Relaxed structures: InAu2Sb

Films of InAu2Sb with (11-20) faces were cut to different thicknesses. Each has the bulk's composition, and bare surfaces. Indices refer to the conventional cell of the ordered crystal (P-6m2). The in-plane lattice was held at the bulk's, and all atoms relaxed.

InAu2Sb (P-6m2), relaxed in r2SCAN (VASP):
{"group": "P-6m2", "cell": {"a": 4.349, "c": 5.592}, "sites": [["Au", "2i", "2/3", "1/3", 0.2481], ["In", "1a", 0, 0, 0], ["Sb", "1d", "1/3", "2/3", 0.5]]}

The (11-20) surface of InAu2Sb (P-6m2), 4.3 Å film, relaxed in r2SCAN (VASP):
8
Lattice="5.5918 0 0 0 7.5321 0 0 0 15.1608" pbc="T T F"
In 0 1.889 5.954
Sb 2.796 5.644 6.236
Au 1.369 0 7.573
Au 4.223 0 7.573
Au 1.369 3.766 7.588
Au 4.223 3.766 7.588
Sb 2.796 1.877 8.925
In 0 5.655 9.207

The (11-20) surface of InAu2Sb (P-6m2), 4.3 Å film, relaxed in PBEsol (VASP):
8
Lattice="5.5321 0 0 0 7.4858 0 0 0 15.1608" pbc="T T F"
In 0 1.871 5.978
Sb 2.766 5.615 6.225
Au 1.358 0 7.581
Au 4.174 0 7.581
Au 1.358 3.743 7.58
Au 4.174 3.743 7.58
Sb 2.766 1.872 8.935
In 0 5.614 9.183

The (11-20) surface of InAu2Sb (P-6m2), 6.5 Å film, relaxed in r2SCAN (VASP):
12
Lattice="5.5918 0 0 0 7.5321 0 0 0 17.3217" pbc="T T F"
Sb 2.796 6.209 6.335
In 0 1.371 6.702
Au 1.399 3.841 6.651
Au 4.192 3.841 6.651
Sb 2.796 2.337 8.661
In 0 5.09 8.661
Au 1.428 7.387 8.661
Au 4.164 7.387 8.661
In 0 1.371 10.619
Au 1.399 3.841 10.671
Au 4.192 3.841 10.671
Sb 2.796 6.209 10.986

The (11-20) surface of InAu2Sb (P-6m2), 6.5 Å film, relaxed in PBEsol (VASP):
12
Lattice="5.5321 0 0 0 7.4858 0 0 0 17.3217" pbc="T T F"
Sb 2.766 6.188 6.37
Au 1.386 3.812 6.647
Au 4.146 3.812 6.647
In 0 1.361 6.711
Sb 2.766 2.339 8.661
In 0 5.04 8.661
Au 1.41 7.338 8.661
Au 4.122 7.338 8.661
In 0 1.361 10.61
Au 1.386 3.812 10.674
Au 4.146 3.812 10.674
Sb 2.766 6.188 10.952

The (11-20) surface of InAu2Sb (P-6m2), 8.6 Å film, relaxed in r2SCAN (VASP):
16
Lattice="5.5918 0 0 0 7.5321 0 0 0 19.4825" pbc="T T F"
Sb 2.796 6.287 6.32
In 0 1.4 6.568
Au 1.378 3.945 6.7
Au 4.214 3.945 6.7
Sb 2.796 2.366 8.587
Au 1.409 7.37 8.583
Au 4.183 7.37 8.583
In 0 4.979 8.891
In 0 1.213 10.592
Au 1.409 3.604 10.899
Au 4.183 3.604 10.899
Sb 2.796 6.132 10.895
Au 1.378 0.179 12.783
Au 4.214 0.179 12.783
In 0 5.166 12.915
Sb 2.796 2.521 13.162

The (11-20) surface of InAu2Sb (P-6m2), 8.6 Å film, relaxed in PBEsol (VASP):
16
Lattice="5.5321 0 0 0 7.4858 0 0 0 19.4825" pbc="T T F"
Sb 2.766 6.262 6.348
In 0 1.398 6.606
Au 1.367 3.916 6.699
Au 4.165 3.916 6.699
Sb 2.766 2.358 8.6
Au 1.394 7.322 8.595
Au 4.138 7.322 8.595
In 0 4.936 8.883
In 0 1.193 10.6
Au 1.394 3.579 10.887
Au 4.138 3.579 10.887
Sb 2.766 6.101 10.883
Au 1.367 0.173 12.783
Au 4.165 0.173 12.783
In 0 5.141 12.877
Sb 2.766 2.519 13.135
